Relaxed structures: Fm-3m Al(100) on P-421m AgYTe2(001)

13 cells of Al(100) on 2 of AgYTe2(001), with [05-1] along [110]; the film is strained by −0.7% and −0.7% in the plane and +0.9% along its normal. The learned potential PET-MAD placed the film on the substrate, for up to three pairs of terminations. DFT then relaxed up to 6 Å on each side of the interface, with the rest of the substrate held and the rest of the film rigid, and the same atoms of each slab alone.

The strained slab of Fm-3m Al(100) alone (Al78), relaxed in r2SCAN+rVV10:
78
Lattice="7.1244 7.1244 0 -7.1244 7.1244 0 0 0 24" pbc="T T F"
Al -0.138 2.503 7.049
Al 2.602 3.051 7.049
Al -3.426 4.696 7.049
Al -0.686 5.244 7.049
Al 2.054 5.792 7.049
Al 4.794 6.34 7.049
Al -6.715 6.888 7.049
Al -3.974 7.436 7.049
Al -1.234 7.984 7.049
Al 1.506 8.532 7.049
Al 4.246 9.08 7.049
Al -1.782 10.724 7.049
Al 0.958 11.272 7.049
Al -1.782 3.6 9.052
Al 0.958 4.148 9.052
Al 3.698 4.696 9.052
Al -5.07 5.792 9.052
Al -2.33 6.34 9.052
Al 0.41 6.888 9.052
Al 3.15 7.436 9.052
Al 5.89 7.984 9.052
Al -5.618 8.532 9.052
Al -2.878 9.08 9.052
Al -0.138 9.628 9.052
Al 2.602 10.176 9.052
Al -0.686 12.368 9.052
Al -0.138 2.504 11.045
Al 2.602 3.052 11.045
Al -3.426 4.696 11.045
Al -0.686 5.244 11.045
Al 2.054 5.792 11.045
Al 4.795 6.34 11.045
Al -6.714 6.888 11.045
Al -3.974 7.436 11.045
Al -1.234 7.984 11.045
Al 1.506 8.532 11.045
Al 4.247 9.08 11.045
Al -1.782 10.724 11.045
Al 0.958 11.272 11.045
Al -1.782 3.6 13.014
Al 0.959 4.148 13.014
Al 3.699 4.696 13.014
Al -5.07 5.792 13.014
Al -2.33 6.34 13.014
Al 0.411 6.888 13.014
Al 3.151 7.436 13.014
Al 5.891 7.984 13.014
Al -5.618 8.532 13.014
Al -2.878 9.08 13.014
Al -0.137 9.628 13.014
Al 2.603 10.176 13.014
Al -0.685 12.368 13.014
Al -0.14 2.503 15.039
Al 2.6 3.051 15.039
Al -3.428 4.695 15.039
Al -0.688 5.243 15.039
Al 2.052 5.791 15.039
Al 4.792 6.339 15.039
Al -6.717 6.887 15.039
Al -3.977 7.435 15.039
Al -1.236 7.983 15.039
Al 1.504 8.531 15.039
Al 4.244 9.079 15.039
Al -1.784 10.723 15.039
Al 0.956 11.271 15.039
Al -1.784 3.598 17.078
Al 0.956 4.146 17.078
Al 3.697 4.694 17.078
Al -5.072 5.79 17.078
Al -2.332 6.338 17.078
Al 0.408 6.886 17.078
Al 3.148 7.434 17.078
Al 5.889 7.982 17.078
Al -5.62 8.53 17.078
Al -2.88 9.078 17.078
Al -0.14 9.626 17.078
Al 2.6 10.174 17.078
Al -0.688 12.366 17.078
